Relaxed point defects in B6As (R-3m)

Each is one defect in a periodic cell, named by the atoms that it adds and removes. Nearby atoms may have rearranged, and its site needn't be the most stable one. Unless it was free, the lattice is the bulk crystal's, which may come from another functional.

One interstitial H atom (As16B96H, charge +1), loosely relaxed in r2SCAN+rVV10:
113
Lattice="-6.1266 3.5372 7.9176 -6.1266 -3.5372 -7.9176 0 -7.0743 7.9176" pbc="T T T"
B -6.124 -4.646 -6.5
B -7.055 -3.006 -6.502
B -5.169 -2.995 -6.498
B -6.117 -5.49 -3.624
B -7.774 -2.568 -3.599
B -4.432 -2.577 -3.621
As -6.103 -3.555 -3.162
B -6.12 -8.181 -2.542
B -7.062 -6.539 -2.541
B -5.167 -6.534 -2.544
B -9.152 -2.866 -2.509
B -3.05 -2.875 -2.544
B -10.102 -1.213 -2.508
B -8.215 -1.219 -2.543
B -3.993 -1.233 -2.549
B -2.102 -1.227 -2.546
As -6.118 -3.564 -0.789
B -6.138 -1.627 -0.36
B -7.797 -4.523 -0.317
B -4.431 -4.519 -0.328
B -6.119 -9.02 0.342
B -7.801 -6.117 0.343
B -4.438 -6.114 0.334
B -9.182 -3.726 0.344
B -3.055 -3.719 0.339
B -10.871 -0.804 0.346
B -7.535 -0.829 0.295
B -4.75 -0.845 0.31
B -1.377 -0.807 0.336
As -6.117 -7.081 0.798
As -9.202 -1.789 0.787
As -3.055 -1.778 0.797
B -5.335 0.447 1.281
B -9.183 -6.404 1.415
B -3.059 -6.413 1.414
B -10.131 -4.773 1.418
B -8.232 -4.768 1.42
B -4.002 -4.77 1.414
B -2.108 -4.766 1.418
B -6.166 -1.158 1.37
B -7.135 0.523 1.367
H -4.979 0.728 2.42
B -7.07 -4.099 2.558
B -5.173 -4.093 2.552
B -6.125 -2.459 2.551
As -6.103 -7.078 3.169
As -9.181 -1.78 3.181
As -3.054 -1.782 3.175
B -4.43 -8.055 3.632
B -7.78 -8.041 3.641
B -6.118 -5.141 3.633
B -1.371 -2.752 3.635
B -10.863 -2.749 3.63
B -7.499 -2.747 3.632
B -4.738 -2.744 3.629
B -9.18 0.159 3.633
B -3.021 0.154 3.685
B -3.05 -7.254 4.293
B -9.16 -7.233 4.321
B -10.868 -4.343 4.295
B -7.499 -4.341 4.297
B -4.737 -4.34 4.294
B -1.376 -4.347 4.301
B -6.115 -1.944 4.292
B -7.797 0.963 4.293
B -4.407 0.975 4.363
As -9.183 -5.295 4.758
As -3.059 -5.314 4.752
As -6.115 -0.005 4.761
B -6.118 -4.639 5.367
B -7.06 -2.996 5.373
B -5.167 -2.994 5.371
B -7.064 -7.634 6.495
B -5.172 -7.637 6.502
B -6.124 -5.984 6.499
B -10.128 -2.327 6.512
B -8.233 -2.322 6.515
B -4.003 -2.329 6.513
B -2.108 -2.328 6.518
B -9.176 -0.679 6.515
B -3.045 -0.684 6.528
As -9.195 -5.308 7.122
As -3.053 -5.318 7.13
As -6.114 -0.01 7.152
B -10.866 -6.28 7.6
B -7.527 -6.296 7.552
B -4.741 -6.286 7.58
B -1.373 -6.287 7.593
B -9.181 -3.373 7.592
B -3.057 -3.379 7.594
B -7.798 -0.978 7.595
B -4.433 -0.986 7.593
B -6.121 1.932 7.595
B -6.16 -5.477 8.218
B -7.805 -2.574 8.259
B -4.438 -2.583 8.253
As -6.123 -3.545 8.711
B -10.133 -5.866 10.475
B -8.249 -5.863 10.467
B -2.07 -5.866 10.489
B -9.179 -4.217 10.471
B -3.039 -4.18 10.493
B -7.072 -0.562 10.475
B -5.177 -0.558 10.472
B -6.12 1.085 10.473
B -3.859 -5.781 10.599
As -6.117 -3.549 11.102
B -7.797 -4.519 11.547
B -4.421 -4.483 11.603
B -6.121 -1.606 11.553
B -7.066 -4.096 14.431
B -5.17 -4.085 14.446
B -6.118 -2.447 14.436

One interstitial H atom (As16B96H, charge -1), loosely relaxed in r2SCAN+rVV10:
113
Lattice="-6.1266 3.5372 7.9176 -6.1266 -3.5372 -7.9176 0 -7.0743 7.9176" pbc="T T T"
B -6.126 -4.629 -6.505
B -7.067 -2.99 -6.505
B -5.17 -2.983 -6.515
B -6.127 -5.481 -3.623
B -7.816 -2.563 -3.618
B -4.443 -2.567 -3.632
As -6.13 -3.535 -3.181
B -3.061 -2.901 -2.589
B -4.028 -1.21 -2.581
B -2.08 -1.202 -2.589
B -6.12 -8.17 -2.549
B -7.059 -6.535 -2.54
B -5.173 -6.531 -2.548
B -9.191 -2.852 -2.538
B -10.13 -1.214 -2.547
B -8.244 -1.21 -2.547
H -3.085 -1.76 -0.986
As -6.121 -3.536 -0.778
B -7.807 -4.506 -0.332
B -4.437 -4.514 -0.337
B -6.13 -1.589 -0.332
B -6.123 -9.012 0.331
B -7.812 -6.1 0.333
B -4.446 -6.107 0.331
B -9.189 -3.71 0.33
B -3.062 -3.726 0.343
B -10.871 -0.795 0.333
B -7.512 -0.798 0.331
B -4.766 -0.785 0.35
B -1.367 -0.789 0.342
As -3.067 -1.766 0.549
As -6.13 -7.072 0.783
As -9.192 -1.77 0.778
B -9.191 -6.402 1.411
B -3.064 -6.411 1.402
B -10.134 -4.76 1.411
B -8.24 -4.755 1.411
B -4.007 -4.763 1.413
B -2.116 -4.759 1.413
B -6.131 -1.089 1.417
B -7.082 0.553 1.403
B -5.185 0.55 1.417
B -7.074 -4.086 2.553
B -5.177 -4.074 2.556
B -6.115 -2.44 2.557
As -6.125 -7.074 3.169
As -9.187 -1.772 3.168
As -3.064 -1.768 3.183
B -7.807 -8.045 3.628
B -4.441 -8.047 3.601
B -6.125 -5.132 3.628
B -10.872 -2.736 3.627
B -7.503 -2.74 3.625
B -4.723 -2.725 3.649
B -1.398 -2.729 3.644
B -3.064 0.148 3.648
B -9.189 0.168 3.602
B -9.188 -7.242 4.288
B -3.061 -7.248 4.285
B -10.871 -4.334 4.289
B -7.512 -4.338 4.288
B -4.751 -4.328 4.299
B -1.379 -4.332 4.294
B -6.123 -1.945 4.297
B -7.81 0.973 4.284
B -4.439 0.971 4.297
As -9.19 -5.304 4.739
As -3.065 -5.302 4.737
As -6.125 0 4.742
B -6.137 -4.634 5.371
B -7.076 -2.999 5.371
B -5.188 -2.993 5.38
B -7.083 -7.615 6.508
B -5.207 -7.604 6.497
B -6.136 -5.975 6.508
B -10.136 -2.33 6.507
B -8.247 -2.325 6.507
B -4.014 -2.32 6.508
B -2.113 -2.316 6.51
B -9.187 -0.702 6.494
B -3.06 -0.668 6.509
As -9.188 -5.306 7.136
As -3.06 -5.31 7.139
As -6.126 0.001 7.132
B -10.865 -6.271 7.589
B -7.511 -6.274 7.588
B -4.751 -6.276 7.586
B -1.371 -6.279 7.58
B -9.191 -3.37 7.588
B -3.063 -3.365 7.585
B -7.81 -0.974 7.584
B -4.442 -0.972 7.583
B -6.124 1.947 7.583
B -6.128 -5.474 8.248
B -4.444 -2.566 8.248
B -7.81 -2.566 8.251
As -6.126 -3.533 8.694
B -10.128 -5.85 10.445
B -8.253 -5.845 10.441
B -9.186 -4.22 10.444
B -4.008 -5.863 10.474
B -2.123 -5.859 10.474
B -3.061 -4.21 10.471
B -7.08 -0.541 10.472
B -5.182 -0.544 10.47
B -6.134 1.097 10.473
As -6.122 -3.537 11.086
B -7.802 -4.505 11.52
B -4.441 -4.511 11.542
B -6.129 -1.595 11.544
B -7.048 -4.071 14.41
B -5.173 -4.074 14.424
B -6.113 -2.436 14.425

One interstitial H atom (As16B96H, atomic moments summing to 0.6 μB), loosely relaxed in r2SCAN+rVV10:
113
Lattice="-6.1266 3.5372 7.9176 -6.1266 -3.5372 -7.9176 0 -7.0743 7.9176" pbc="T T T"
B -6.124 -4.631 -6.507
B -7.068 -2.988 -6.507
B -5.174 -2.984 -6.509
B -6.125 -5.478 -3.629
B -7.811 -2.563 -3.626
B -4.446 -2.568 -3.621
As -6.129 -3.536 -3.171
B -6.124 -8.17 -2.552
B -5.176 -6.527 -2.551
B -3.064 -2.902 -2.565
B -10.132 -1.22 -2.551
B -8.243 -1.215 -2.551
B -4.034 -1.207 -2.56
B -2.081 -1.199 -2.566
B -7.068 -6.53 -2.55
B -9.191 -2.862 -2.549
H -3.078 -1.762 -1.077
As -6.122 -3.537 -0.786
B -7.806 -4.506 -0.333
B -4.442 -4.515 -0.337
B -6.132 -1.594 -0.334
B -6.123 -9.011 0.332
B -7.811 -6.101 0.332
B -4.447 -6.108 0.331
B -9.188 -3.709 0.329
B -3.062 -3.727 0.336
B -10.87 -0.795 0.334
B -7.512 -0.798 0.331
B -4.764 -0.785 0.339
B -1.366 -0.789 0.335
As -3.066 -1.767 0.671
As -6.129 -7.071 0.784
As -9.191 -1.77 0.78
B -9.191 -6.402 1.408
B -3.065 -6.406 1.408
B -10.134 -4.76 1.408
B -8.24 -4.755 1.408
B -4.008 -4.764 1.411
B -2.114 -4.759 1.411
B -6.132 -1.093 1.412
B -7.076 0.549 1.407
B -5.182 0.553 1.412
B -7.076 -4.087 2.549
B -5.181 -4.082 2.549
B -6.124 -2.44 2.549
As -6.125 -7.074 3.171
As -9.188 -1.77 3.168
As -3.063 -1.768 3.185
B -7.807 -8.043 3.627
B -4.445 -8.045 3.611
B -6.127 -5.134 3.626
B -10.87 -2.737 3.626
B -7.505 -2.741 3.624
B -4.739 -2.735 3.628
B -1.382 -2.738 3.625
B -9.19 0.167 3.612
B -3.064 0.167 3.628
B -9.188 -7.243 4.288
B -3.061 -7.245 4.296
B -10.872 -4.334 4.289
B -7.51 -4.337 4.287
B -4.748 -4.332 4.291
B -1.381 -4.336 4.288
B -6.125 -1.941 4.289
B -7.809 0.973 4.298
B -4.444 0.971 4.289
As -9.19 -5.305 4.742
As -3.066 -5.303 4.745
As -6.127 0.001 4.745
B -6.132 -4.633 5.366
B -7.072 -2.994 5.366
B -5.179 -2.988 5.369
B -7.084 -7.619 6.508
B -5.209 -7.603 6.502
B -6.133 -5.971 6.508
B -10.139 -2.329 6.508
B -8.244 -2.324 6.508
B -4.013 -2.319 6.507
B -2.116 -2.315 6.508
B -9.187 -0.705 6.502
B -3.06 -0.67 6.507
As -9.188 -5.306 7.141
As -3.061 -5.308 7.128
As -6.125 0 7.13
B -10.866 -6.271 7.589
B -7.51 -6.275 7.587
B -4.748 -6.271 7.584
B -1.374 -6.274 7.581
B -9.191 -3.37 7.589
B -3.063 -3.365 7.585
B -7.806 -0.974 7.584
B -4.442 -0.972 7.582
B -6.122 1.943 7.583
B -6.128 -5.474 8.249
B -4.445 -2.567 8.246
B -7.809 -2.567 8.252
As -6.125 -3.533 8.698
B -10.138 -5.855 10.464
B -8.245 -5.85 10.462
B -4.012 -5.856 10.467
B -2.118 -5.851 10.467
B -9.187 -4.209 10.464
B -3.061 -4.207 10.467
B -7.075 -0.549 10.466
B -5.18 -0.546 10.466
B -6.125 1.097 10.467
As -6.123 -3.537 11.087
B -7.802 -4.504 11.529
B -4.442 -4.509 11.541
B -6.127 -1.597 11.543
B -7.046 -4.07 14.418
B -5.172 -4.077 14.425
B -6.115 -2.434 14.425
